Relaxed surfaces of Rb2Lu4Cu4S9 (C2/m)

Miller indices refer to the conventional cell with roughly a = 13.7 Å, b = 3.9 Å, c = 15.7 Å, beta = 109.3°. A slab's termination, or an adsorbate's site, needn't be the most stable one. Unless it was free, the lattice is the bulk crystal's, which may come from another functional.

A (001) slab (4 Cu, 4 Lu, 2 Rb and 9 S atoms), relaxed in r2SCAN with the first 5 atoms held:
19
Lattice="3.8929 0 0 -1.9464 6.855 0 0 0 28.5914" pbc="T T F"
Lu 0 5.024 12.187
S 1.946 3.33 12.838
S 0 5.846 14.687
Rb 0 1.573 14.778
Cu 1.946 4.605 14.804
S 1.946 1.034 7.958
Rb 1.946 5.338 7.98
Cu 0 1.966 8.295
S 0 3.578 9.91
Lu 1.946 1.828 10.543
S 0 0.008 11.371
S 1.946 3.454 16.916
Lu 0 5.186 17.246
S 0 0.26 17.651
Cu 1.946 1.585 18.28
Cu 1.946 3.769 19.912
S 0 4.935 20.004
Lu 1.946 6.831 20.143
S 1.946 1.637 20.623

A (100) slab (16 Cu, 16 Lu, 8 Rb and 36 S atoms), relaxed in r2SCAN:
76
Lattice="7.7858 0 0 0 15.7079 0 0 0 28.8544" pbc="T T F"
Rb 0 12.021 8.345
S 0 15.322 8.349
Rb 3.893 11.756 8.386
Cu 1.947 7.138 9.254
Cu 5.839 7.138 9.254
S 1.935 9.423 9.408
S 5.85 9.423 9.408
S 0 6.08 9.645
S 3.893 6.078 9.634
S 1.907 2.74 9.908
S 5.878 2.74 9.908
Lu 1.724 0.158 10.152
Lu 6.062 0.158 10.152
S 1.958 13.17 10.64
S 5.828 13.17 10.64
Cu 3.893 2.389 10.948
Lu 0 8.467 11.017
Lu 3.893 8.479 11.017
Cu 0 2.502 11.199
Lu 1.96 4.951 11.303
Lu 5.826 4.951 11.303
Cu 1.919 10.917 11.251
Cu 5.867 10.917 11.251
S 3.893 0.169 11.703
S 0 0.222 12.036
S 0 10.621 12.515
S 3.893 10.656 12.462
Lu 0 13.214 12.482
Lu 3.893 13.283 12.458
S 1.949 7.351 12.565
S 5.837 7.351 12.565
S 0 4.175 12.948
S 3.893 4.182 12.952
Cu 3.893 6.519 13.552
Cu 0 6.559 13.564
Rb 2.024 1.61 14.032
Rb 5.762 1.61 14.032
S 1.949 13.464 14.427
S 5.837 13.464 14.427
Rb 2.024 9.61 14.823
Rb 5.762 9.61 14.823
Cu 0 4.661 15.29
Cu 3.893 4.7 15.303
S 0 7.045 15.907
S 3.893 7.038 15.902
S 0 0.598 16.339
S 1.949 3.869 16.289
S 5.837 3.869 16.289
S 3.893 0.563 16.392
Lu 3.893 13.644 16.396
Lu 0 13.714 16.372
S 0 10.997 16.818
S 3.893 11.051 17.152
Cu 1.919 0.303 17.603
Cu 5.867 0.303 17.603
Lu 1.96 6.269 17.551
Lu 5.826 6.269 17.551
Cu 0 8.717 17.656
Lu 3.893 2.74 17.837
Lu 0 2.753 17.837
Cu 3.893 8.83 17.906
S 1.958 13.758 18.214
S 5.828 13.758 18.214
Lu 1.724 11.061 18.702
Lu 6.062 11.061 18.702
S 1.907 8.479 18.947
S 5.878 8.479 18.947
S 0 5.14 19.209
S 3.893 5.142 19.221
S 1.935 1.797 19.446
S 5.85 1.797 19.446
Cu 1.947 4.082 19.601
Cu 5.839 4.082 19.601
S 0 11.606 20.505
Rb 0 14.907 20.51
Rb 3.893 15.172 20.468

A (001) slab (4 Cu, 4 Lu, 2 Rb and 9 S atoms), relaxed in r2SCAN with the first 7 atoms held:
19
Lattice="3.8929 0 0 -1.9464 6.855 0 0 0 28.8941" pbc="T T F"
S 0 5.846 12.722
Rb 0 1.573 12.813
Cu 1.946 4.605 12.838
S 1.946 3.444 14.989
Lu 0 5.228 15.287
S 0 0.249 15.741
Cu 1.946 1.44 16.216
S 0 3.39 7.959
Lu 1.946 1.94 8.83
S 1.946 6.844 9.398
Lu 0 5.025 10.127
S 1.946 3.343 10.937
Cu 1.946 3.715 17.418
S 0 4.883 17.937
Lu 1.946 6.759 18.396
S 1.946 1.715 18.647
Cu 1.946 0.257 20.58
Rb 0 3.504 20.85
S 1.946 6.264 21.056

A (20-1) slab (8 Cu, 8 Lu, 4 Rb and 18 S atoms), relaxed in r2SCAN:
38
Lattice="3.8929 0 0 1.9464 14.9408 0 0 0 29.3775" pbc="T T F"
S 3.893 14.204 8.164
S 3.893 9.961 8.515
Cu 3.893 7.845 9.337
Rb 1.946 3.714 9.405
Cu 3.893 12.19 9.403
Lu 1.946 14.544 9.759
S 1.946 6.967 10.119
Lu 1.946 9.811 10.241
S 1.946 12.3 10.798
S 1.946 0.887 11.383
S 3.893 4.178 11.853
Lu 3.893 6.817 12.176
S 3.893 9.437 12.25
Lu 3.893 1.797 13.059
Cu 1.946 4.445 13.086
Rb 3.893 12.453 13.31
Cu 1.946 9.113 13.48
S 1.946 6.714 13.975
S 1.946 2.688 14.648
S 1.946 14.61 14.729
S 1.946 10.584 15.403
Cu 1.946 8.185 15.898
Rb 3.893 4.845 16.067
Lu 1.946 0.56 16.319
Cu 1.946 12.853 16.292
S 3.893 7.861 17.127
Lu 3.893 10.481 17.202
S 3.893 13.12 17.525
S 3.893 1.47 17.995
S 1.946 4.998 18.58
Lu 1.946 7.487 19.136
S 1.946 10.331 19.258
Lu 1.946 2.754 19.619
Cu 3.893 5.108 19.975
Cu 3.893 9.453 20.041
Rb 1.946 13.584 19.972
S 3.893 7.337 20.862
S 3.893 3.094 21.213

A (101) slab (24 Cu, 24 Lu, 12 Rb and 54 S atoms), relaxed in r2SCAN:
114
Lattice="7.7858 0 0 0 23.9938 0 0 0 28.6212" pbc="T T F"
S 0.005 23.961 8.304
S 1.946 9.433 8.424
S 5.84 9.438 8.424
Cu 1.941 18.27 8.441
Cu 5.846 18.268 8.44
Cu 0.003 10.617 8.647
Cu 3.89 10.62 8.645
S 0.001 17.298 8.83
S 3.893 17.334 8.835
S 1.924 20.509 8.826
S 5.863 20.507 8.823
Rb 0.002 3.114 9.472
Lu 0 7.839 9.546
Lu 3.894 7.849 9.547
Rb 3.891 3.424 9.69
Lu 1.737 22.88 9.836
Lu 6.055 22.877 9.829
S 0.005 12.465 9.952
S 3.888 12.464 9.953
S 1.948 6.201 10.175
S 5.838 6.197 10.165
Rb 1.955 15.3 10.306
Rb 5.831 15.299 10.311
Lu 0.001 19.427 10.298
Lu 3.894 19.509 10.275
Lu 1.946 10.962 10.896
Lu 5.84 10.969 10.884
S 1.954 1.272 11.17
S 5.831 1.266 11.157
S 3.896 22.168 11.223
S 0.001 22.039 11.497
S 3.895 9.12 11.698
S 7.784 9.116 11.694
Cu 3.892 0.363 11.977
Cu 1.948 7.847 12.008
Cu 5.838 7.838 11.998
Cu 0 0.346 12.053
S 1.951 18.584 12.206
S 5.836 18.583 12.206
Cu 0.014 12.872 12.328
Cu 3.878 12.868 12.331
Cu 1.94 5.342 12.401
Cu 5.847 5.347 12.407
S 0.001 4.115 12.728
S 3.892 4.133 12.769
S 0.002 15.07 13.075
S 3.89 15.066 13.077
S 1.945 11.958 13.241
S 5.84 11.996 13.212
Lu 5.836 2.349 13.534
Lu 1.95 2.358 13.556
Rb 2.025 21.877 13.849
Rb 5.763 21.873 13.848
Lu 0.002 17.632 13.888
Lu 3.891 17.622 13.88
S 1.947 7.059 14.194
S 5.839 7.055 14.181
S -0.001 0.777 14.428
S 3.893 0.781 14.44
Lu 1.944 14.198 14.733
Lu 5.841 14.207 14.741
Rb 3.97 9.956 14.773
Rb 7.707 9.953 14.772
Lu 3.897 5.487 15.087
Lu 7.782 5.478 15.065
S 3.892 19.834 15.409
S 0.001 19.871 15.381
S 1.944 16.76 15.546
S 5.842 16.764 15.544
S 1.945 3.721 15.893
S 5.84 3.703 15.853
Cu 0.007 2.494 16.22
Cu 3.886 2.489 16.214
Cu 1.933 18.958 16.293
Cu 5.854 18.962 16.291
S 3.896 13.247 16.415
S 7.781 13.245 16.415
Cu 1.946 7.489 16.569
Cu 5.84 7.473 16.644
Cu 3.894 23.991 16.624
Cu 7.784 23.982 16.613
S 1.948 22.714 16.927
S 5.837 22.71 16.924
S 1.946 9.79 17.124
S 5.836 9.662 17.398
S 3.901 6.569 17.464
S 7.778 6.563 17.451
Lu 0.001 20.868 17.726
Lu 3.892 20.86 17.738
Lu 5.838 12.321 18.346
Lu 1.946 12.402 18.323
Rb 3.901 16.531 18.31
Rb 7.777 16.529 18.315
S 7.784 1.635 18.447
S 3.894 1.639 18.456
S 1.942 19.365 18.669
S 5.844 19.365 18.668
Lu 0.21 8.949 18.785
Lu 3.677 8.953 18.792
Rb 5.841 4.412 18.932
Rb 1.945 4.722 19.149
Lu 1.947 23.991 19.075
Lu 5.839 23.981 19.074
S 0.022 11.321 19.795
S 3.869 11.323 19.798
S 1.946 14.532 19.791
S 5.839 14.495 19.786
Cu 1.944 21.212 19.974
Cu 5.842 21.21 19.976
Cu 0.006 13.559 20.181
Cu 3.886 13.561 20.181
S 0 22.397 20.197
S 3.892 22.391 20.197
S 1.941 7.869 20.317
